Relaxed structures: Fm-3m NaF(100) on P-4m2 AlInP2(100) [zincblende (110)]

9 cells of NaF(100) on 4 of AlInP2(100), with [01-2] along [021]; the film is strained by +1.8% and −3.9% in the plane and +0.5% along its normal. The learned potential PET-MAD placed the film on the substrate, for up to three pairs of terminations. DFT then relaxed up to 6 Å on each side of the interface, with the rest of the substrate held and the rest of the film rigid, and the same atoms of each slab alone.

The interface (20 Al, 72 F, 20 In, 72 Na and 40 P atoms), relaxed in r2SCAN+rVV10:
224
Lattice="7.9992 5.688 0 -7.9992 5.688 0 0 0 50.4" pbc="T T F"
P -2.005 3.938 6.641
P 1.995 3.938 6.641
P -2.005 9.625 6.641
P 1.995 9.625 6.641
In -4.005 5.266 7.223
In -0.006 5.266 7.223
In 3.994 5.266 7.223
In -0.006 10.954 7.223
Al -1.999 2.82 8.729
Al 2.001 2.82 8.729
Al -1.999 8.508 8.729
Al 2.001 8.508 8.729
P 0 1.528 8.778
P -4 7.216 8.778
P 0 7.216 8.778
P 3.999 7.216 8.778
P -1.998 4.105 10.771
P 2.001 4.105 10.771
In -3.997 5.67 10.819
In 0.002 5.67 10.819
In 4.002 5.67 10.819
P -1.998 9.793 10.771
P 2.001 9.793 10.771
In 0.002 11.358 10.819
P 0 1.55 12.787
Al -2 2.844 12.787
Al 2 2.844 12.787
P -4 7.238 12.787
P 0 7.238 12.787
P 4 7.238 12.787
Al -2 8.532 12.787
Al 2 8.532 12.787
In 0 0 14.787
P -2 4.138 14.787
P 2 4.138 14.787
In -4 5.688 14.787
In 0 5.688 14.787
In 4 5.688 14.787
P -2 9.826 14.787
P 2 9.826 14.787
P 0 1.55 16.786
Al -2 2.844 16.786
Al 2 2.844 16.786
P -4 7.238 16.786
P 0 7.238 16.786
P 4 7.238 16.786
Al -2 8.532 16.786
Al 2 8.532 16.786
In 0 0 18.786
P -2 4.138 18.786
P 2 4.138 18.786
In -4 5.688 18.786
In 0 5.688 18.786
In 4 5.688 18.786
P -2 9.826 18.786
P 2 9.826 18.786
Al -1.996 2.826 20.744
P 0.001 1.528 20.809
Al 1.995 2.847 20.792
P -4.001 7.243 20.783
P 0.004 7.228 20.802
P 4.004 7.207 20.819
Al -1.997 8.53 20.792
Al 2.007 8.518 20.771
P -1.981 4.21 22.684
P 1.974 4.127 22.82
In -4.016 5.721 22.807
P -2.015 9.793 22.821
P 2.019 9.827 22.754
In -0.01 11.327 22.807
In 3.982 5.658 22.851
In 0.034 5.753 22.876
Al -1.99 2.478 24.217
Al 1.992 2.632 24.664
Al -1.965 8.35 24.716
Al 2.054 8.449 24.668
P -0.05 1.409 24.89
P -3.989 7.099 24.893
P 4.039 7.162 24.913
P 0.064 7.148 24.974
F 2.186 9.483 26.129
F 1.961 3.285 26.328
F -1.926 9.23 26.316
Na 5.805 5.776 26.972
Na -5.673 5.946 26.967
Na 1.441 5.226 27.208
Na 0.326 9.3 27.365
Na 4.071 2.974 27.456
Na -0.314 2.319 27.645
Na -2.796 4.295 27.59
Na -1.135 6.646 27.623
Na 3.314 7.304 27.727
F -2.53 2.145 27.833
F -0.624 4.525 27.753
F 3.711 5.132 27.777
F -7.784 5.754 27.802
F -3.426 6.401 27.873
F 1.084 7.303 27.931
F 4.158 2.984 29.927
Na 0.145 0.14 29.987
Na -2.482 2.019 30.027
F -0.231 2.365 29.987
F -2.993 4.246 29.989
Na -0.714 4.575 29.989
F 1.508 4.867 30.046
Na 3.725 5.213 29.976
F -5.638 6.161 30.027
Na -3.429 6.46 30.031
F -1.199 6.829 29.976
F 3.271 7.472 30.028
F 0.564 9.313 30.012
Na 1.956 2.681 30.114
Na -5.225 3.968 30.124
F 5.937 5.494 30.08
Na 1.047 7.09 30.07
Na -1.641 9.024 30.136
F 0.156 0.153 32.336
F -2.505 2.056 32.335
Na -0.287 2.363 32.314
Na 4.152 3.002 32.325
Na -2.954 4.258 32.315
F -0.736 4.578 32.313
Na 1.489 4.897 32.331
F 3.711 5.204 32.327
Na 5.931 5.534 32.34
Na -5.631 6.158 32.347
F -3.406 6.476 32.326
Na -1.182 6.78 32.32
F 1.039 7.111 32.344
Na 3.273 7.413 32.325
Na 0.588 9.321 32.341
F 1.94 2.68 32.354
F -5.184 3.946 32.356
F -1.632 8.991 32.362
Na 0.154 0.154 34.632
Na -2.512 2.05 34.632
F -0.29 2.366 34.632
Na 1.932 2.682 34.632
F 4.154 2.998 34.632
Na -5.178 3.946 34.632
F -2.957 4.262 34.632
Na -0.734 4.578 34.632
F 1.487 4.894 34.632
Na 3.709 5.21 34.632
F 5.932 5.526 34.632
F -5.623 6.158 34.632
Na -3.401 6.474 34.632
F -1.179 6.79 34.632
Na 1.043 7.106 34.632
F 3.265 7.422 34.632
Na -1.623 9.002 34.632
F 0.599 9.318 34.632
F 0.154 0.154 36.918
F -2.512 2.05 36.918
Na -0.29 2.366 36.918
F 1.932 2.682 36.918
Na 4.154 2.998 36.918
F -5.178 3.946 36.918
Na -2.957 4.262 36.918
F -0.734 4.578 36.918
Na 1.487 4.894 36.918
F 3.709 5.21 36.918
Na 5.932 5.526 36.918
Na -5.623 6.158 36.918
F -3.401 6.474 36.918
Na -1.179 6.79 36.918
F 1.043 7.106 36.918
Na 3.265 7.422 36.918
F -1.623 9.002 36.918
Na 0.599 9.318 36.918
Na 0.154 0.154 39.203
Na -2.512 2.05 39.203
F -0.29 2.366 39.203
Na 1.932 2.682 39.203
F 4.154 2.998 39.203
Na -5.178 3.946 39.203
F -2.957 4.262 39.203
Na -0.734 4.578 39.203
F 1.487 4.894 39.203
Na 3.709 5.21 39.203
F 5.932 5.526 39.203
F -5.623 6.158 39.203
Na -3.401 6.474 39.203
F -1.179 6.79 39.203
Na 1.043 7.106 39.203
F 3.265 7.422 39.203
Na -1.623 9.002 39.203
F 0.599 9.318 39.203
F 0.161 0.158 41.497
F -2.505 2.054 41.497
Na -0.284 2.37 41.504
F 1.939 2.686 41.497
Na 4.16 3.002 41.504
F -5.172 3.95 41.497
Na -2.951 4.266 41.504
F -0.728 4.582 41.497
Na 1.493 4.898 41.504
F 3.716 5.214 41.497
Na 5.937 5.53 41.504
Na -5.617 6.162 41.504
F -3.394 6.478 41.497
Na -1.173 6.794 41.504
F 1.05 7.11 41.497
Na 3.271 7.426 41.504
F -1.616 9.006 41.497
Na 0.604 9.322 41.504
Na 0.155 0.152 43.785
Na -2.512 2.048 43.785
F -0.289 2.364 43.821
Na 1.932 2.68 43.785
F 4.155 2.996 43.821
Na -5.178 3.944 43.785
F -2.956 4.26 43.821
Na -0.734 4.576 43.785
F 1.489 4.892 43.821
Na 3.71 5.208 43.785
F 5.933 5.524 43.821
F -5.622 6.156 43.821
Na -3.401 6.472 43.785
F -1.178 6.788 43.821
Na 1.043 7.104 43.785
F 3.266 7.42 43.821
Na -1.623 9 43.785
F 0.6 9.316 43.821

The strained slab of Fm-3m NaF(100) alone (72 F and 72 Na atoms), relaxed in r2SCAN+rVV10:
144
Lattice="7.9992 5.688 0 -7.9992 5.688 0 0 0 30.24" pbc="T T F"
F 0.156 0.151 7.083
F -2.511 2.047 7.084
Na -0.289 2.363 7.1
F 1.934 2.679 7.084
Na 4.156 2.995 7.099
F -5.177 3.943 7.084
Na -2.955 4.259 7.1
F -0.733 4.575 7.084
Na 1.49 4.889 7.099
F 3.711 5.207 7.083
Na 5.933 5.522 7.1
Na -5.622 6.155 7.101
F -3.399 6.471 7.083
Na -1.177 6.787 7.1
F 1.045 7.103 7.083
Na 3.266 7.419 7.1
F -1.622 8.999 7.083
Na 0.601 9.315 7.1
Na 0.156 0.152 9.386
Na -2.511 2.047 9.387
F -0.288 2.364 9.391
Na 1.933 2.68 9.389
F 4.156 2.996 9.391
Na -5.177 3.944 9.388
F -2.955 4.26 9.391
Na -0.733 4.576 9.388
F 1.489 4.892 9.391
Na 3.711 5.207 9.386
F 5.933 5.524 9.391
F -5.621 6.156 9.392
Na -3.399 6.472 9.386
F -1.177 6.788 9.391
Na 1.044 7.103 9.388
F 3.267 7.42 9.391
Na -1.622 8.999 9.389
F 0.601 9.316 9.391
F 0.157 0.153 11.688
F -2.51 2.049 11.688
Na -0.288 2.364 11.689
F 1.934 2.681 11.688
Na 4.156 2.996 11.689
F -5.176 3.944 11.688
Na -2.954 4.261 11.688
F -0.732 4.577 11.688
Na 1.49 4.893 11.689
F 3.712 5.208 11.688
Na 5.934 5.525 11.688
Na -5.621 6.156 11.688
F -3.399 6.473 11.688
Na -1.177 6.788 11.689
F 1.045 7.105 11.688
Na 3.267 7.42 11.689
F -1.621 9 11.688
Na 0.601 9.317 11.689
Na 0.157 0.153 13.985
Na -2.509 2.049 13.985
F -0.287 2.365 13.985
Na 1.935 2.681 13.985
F 4.157 2.997 13.985
Na -5.176 3.945 13.985
F -2.954 4.261 13.985
Na -0.732 4.577 13.985
F 1.49 4.893 13.985
Na 3.712 5.209 13.985
F 5.934 5.525 13.985
F -5.62 6.157 13.985
Na -3.398 6.473 13.985
F -1.176 6.789 13.985
Na 1.046 7.105 13.985
F 3.268 7.421 13.985
Na -1.621 9.001 13.985
F 0.601 9.317 13.985
F 0.157 0.153 16.27
F -2.509 2.049 16.27
Na -0.287 2.365 16.27
F 1.935 2.681 16.27
Na 4.157 2.997 16.27
F -5.176 3.945 16.27
Na -2.954 4.261 16.27
F -0.732 4.577 16.27
Na 1.49 4.893 16.27
F 3.712 5.209 16.27
Na 5.934 5.525 16.27
Na -5.62 6.157 16.27
F -3.398 6.473 16.27
Na -1.176 6.789 16.27
F 1.046 7.105 16.27
Na 3.268 7.421 16.27
F -1.621 9.001 16.27
Na 0.601 9.317 16.27
Na 0.157 0.153 18.555
Na -2.509 2.049 18.555
F -0.287 2.365 18.555
Na 1.935 2.681 18.555
F 4.157 2.997 18.555
Na -5.176 3.945 18.555
F -2.954 4.261 18.555
Na -0.732 4.577 18.555
F 1.49 4.893 18.555
Na 3.712 5.209 18.555
F 5.934 5.525 18.555
F -5.62 6.157 18.555
Na -3.398 6.473 18.555
F -1.176 6.789 18.555
Na 1.046 7.105 18.555
F 3.268 7.421 18.555
Na -1.621 9.001 18.555
F 0.601 9.317 18.555
F 0.164 0.158 20.85
F -2.502 2.054 20.85
F 1.942 2.686 20.85
F -5.169 3.95 20.85
F -0.725 4.582 20.85
F 3.719 5.214 20.85
F -3.391 6.478 20.85
F 1.053 7.11 20.85
F -1.614 9.006 20.85
Na -0.282 2.369 20.857
Na 4.162 3.001 20.857
Na -2.948 4.265 20.857
Na 1.496 4.897 20.857
Na 5.94 5.529 20.857
Na -5.614 6.161 20.857
Na -1.17 6.793 20.857
Na 3.274 7.425 20.857
Na 0.607 9.321 20.857
Na 0.157 0.151 23.137
Na -2.509 2.047 23.137
Na 1.935 2.679 23.137
Na -5.176 3.943 23.137
Na -0.732 4.575 23.137
Na 3.712 5.207 23.137
Na -3.398 6.471 23.137
Na 1.046 7.104 23.137
Na -1.62 8.999 23.137
F -0.286 2.364 23.174
F 4.158 2.996 23.174
F -2.953 4.26 23.174
F 1.491 4.892 23.174
F 5.935 5.524 23.174
F -5.619 6.156 23.174
F -1.175 6.788 23.174
F 3.269 7.42 23.174
F 0.602 9.316 23.174

The interface (20 Al, 72 F, 20 In, 72 Na and 40 P atoms), relaxed in r2SCAN+rVV10:
224
Lattice="7.9992 5.688 0 -7.9992 5.688 0 0 0 50.4" pbc="T T F"
P -0.003 1.447 6.622
P -4.002 7.135 6.622
P -0.003 7.135 6.622
P 3.997 7.135 6.622
Al -2.002 2.474 7.296
Al 1.998 2.474 7.296
Al -2.002 8.162 7.296
Al 1.998 8.162 7.296
In 0.002 0.021 8.747
In -3.998 5.709 8.747
In 0.002 5.709 8.747
In 4.001 5.709 8.747
P -2 4.163 8.914
P 2 4.163 8.914
P -2 9.851 8.914
P 2 9.851 8.914
P 0.001 1.526 10.834
P -3.999 7.214 10.834
P 0.001 7.214 10.834
P 4.001 7.214 10.834
Al -1.998 2.829 10.891
Al 2.001 2.829 10.891
Al -1.998 8.517 10.891
Al 2.001 8.517 10.891
In 0 0 12.863
P -2 4.138 12.863
P 2 4.138 12.863
In -4 5.688 12.863
In 0 5.688 12.863
In 4 5.688 12.863
P -2 9.826 12.863
P 2 9.826 12.863
P 0 1.55 14.863
Al -2 2.844 14.863
Al 2 2.844 14.863
P -4 7.238 14.863
P 0 7.238 14.863
P 4 7.238 14.863
Al -2 8.532 14.863
Al 2 8.532 14.863
In 0 0 16.863
P -2 4.138 16.863
P 2 4.138 16.863
In -4 5.688 16.863
In 0 5.688 16.863
In 4 5.688 16.863
P -2 9.826 16.863
P 2 9.826 16.863
P 0 1.55 18.863
Al -2 2.844 18.863
Al 2 2.844 18.863
P -4 7.238 18.863
P 0 7.238 18.863
P 4 7.238 18.863
Al -2 8.532 18.863
Al 2 8.532 18.863
P -1.998 4.148 20.842
In 0.004 0.009 20.856
P 2.01 4.144 20.851
In -4.004 5.695 20.873
In 0.007 5.698 20.883
In 4.008 5.698 20.881
P -1.995 9.819 20.86
P 1.998 9.817 20.859
P 0.017 1.626 22.859
Al -2.01 2.901 22.872
Al 2.032 2.925 22.904
P -4.006 7.247 22.911
P -0.007 7.225 22.924
P 4.012 7.26 22.897
Al -2.003 8.541 22.884
Al 1.991 8.527 22.873
In 0.004 11.044 24.384
In -4.01 5.351 24.567
In 0.034 5.431 24.716
In 4.076 5.529 24.728
P -1.969 9.676 24.925
P 1.972 9.656 24.93
P -1.989 3.975 24.951
P 2.073 4.025 24.968
F 4.433 6.5 26.777
F 0.1 6.055 26.937
Na -3.859 3.166 27.404
F -4.266 5.438 27.427
Na -0.314 8.326 27.442
Na -1.182 1.294 27.61
Na 0.636 3.713 27.644
Na 2.307 6.305 27.626
Na -4.75 7.671 27.608
F 1.042 1.537 27.717
Na 5.082 4.338 27.723
Na -6.481 5.024 27.725
Na -2.062 5.656 27.671
F -2.491 7.839 27.813
F -0.724 10.509 27.81
F -1.618 3.443 27.922
F 2.858 4.182 27.94
F 1.939 8.457 27.872
F -1.22 1.253 30.009
Na 1.032 1.585 29.983
F -3.842 3.143 29.993
F 0.597 3.832 30.016
F 5.055 4.467 30.038
F -6.474 5.067 30.036
Na -4.26 5.37 29.981
F -2.035 5.689 30.011
F 2.374 6.319 30.009
F -4.73 7.568 30.021
Na -2.503 7.909 30.022
F -0.28 8.194 30.018
Na 1.935 8.54 30.047
Na -0.705 10.421 30.026
Na -1.624 3.47 30.077
Na 2.83 4.093 30.093
Na 0.161 6.023 30.095
Na 4.579 6.648 30.11
Na -1.168 1.265 32.324
F 1.046 1.592 32.317
Na -3.842 3.175 32.329
F -1.618 3.481 32.344
Na 0.606 3.794 32.332
F 2.831 4.117 32.35
Na 5.06 4.428 32.335
Na -6.495 5.07 32.32
F -4.272 5.375 32.317
Na -2.062 5.699 32.328
F 0.163 6.01 32.346
Na 2.38 6.328 32.342
F 4.6 6.647 32.349
Na -4.728 7.581 32.317
F -2.504 7.908 32.33
Na -0.283 8.229 32.328
F 1.941 8.535 32.339
F -0.72 10.435 32.333
F -1.168 1.274 34.63
Na 1.054 1.59 34.63
F -3.835 3.17 34.63
Na -1.613 3.486 34.63
F 0.609 3.802 34.63
Na 2.831 4.118 34.63
F 5.053 4.434 34.63
F -6.501 5.066 34.63
Na -4.279 5.382 34.63
F -2.057 5.698 34.63
Na 0.165 6.014 34.63
F 2.387 6.33 34.63
Na 4.609 6.646 34.63
F -4.724 7.594 34.63
Na -2.502 7.91 34.63
F -0.28 8.226 34.63
Na 1.942 8.542 34.63
Na -0.724 10.438 34.63
Na -1.168 1.274 36.916
F 1.054 1.59 36.916
Na -3.835 3.17 36.916
F -1.613 3.486 36.916
Na 0.609 3.802 36.916
F 2.831 4.118 36.916
Na 5.053 4.434 36.916
Na -6.501 5.066 36.916
F -4.279 5.382 36.916
Na -2.057 5.698 36.916
F 0.165 6.014 36.916
Na 2.387 6.33 36.916
F 4.609 6.646 36.916
Na -4.724 7.594 36.916
F -2.502 7.91 36.916
Na -0.28 8.226 36.916
F 1.942 8.542 36.916
F -0.724 10.438 36.916
F -1.168 1.274 39.201
Na 1.054 1.59 39.201
F -3.835 3.17 39.201
Na -1.613 3.486 39.201
F 0.609 3.802 39.201
Na 2.831 4.118 39.201
F 5.053 4.434 39.201
F -6.501 5.066 39.201
Na -4.279 5.382 39.201
F -2.057 5.698 39.201
Na 0.165 6.014 39.201
F 2.387 6.33 39.201
Na 4.609 6.646 39.201
F -4.724 7.594 39.201
Na -2.502 7.91 39.201
F -0.28 8.226 39.201
Na 1.942 8.542 39.201
Na -0.724 10.438 39.201
Na -1.163 1.278 41.502
F 1.061 1.594 41.495
Na -3.829 3.174 41.502
F -1.606 3.49 41.495
Na 0.615 3.806 41.502
F 2.838 4.122 41.495
Na 5.059 4.438 41.502
Na -6.495 5.07 41.502
F -4.272 5.386 41.495
Na -2.051 5.702 41.502
F 0.172 6.018 41.495
Na 2.393 6.334 41.502
F 4.616 6.65 41.495
Na -4.718 7.598 41.502
F -2.495 7.914 41.495
Na -0.274 8.23 41.502
F 1.949 8.546 41.495
F -0.717 10.442 41.495
F -1.167 1.273 43.819
Na 1.054 1.588 43.783
F -3.834 3.169 43.819
Na -1.613 3.484 43.783
F 0.61 3.801 43.819
Na 2.831 4.116 43.783
F 5.054 4.433 43.819
F -6.5 5.065 43.819
Na -4.279 5.38 43.783
F -2.056 5.697 43.819
Na 0.165 6.012 43.783
F 2.388 6.329 43.819
Na 4.609 6.644 43.783
F -4.723 7.593 43.819
Na -2.501 7.908 43.783
F -0.279 8.225 43.819
Na 1.943 8.54 43.783
Na -0.724 10.436 43.783
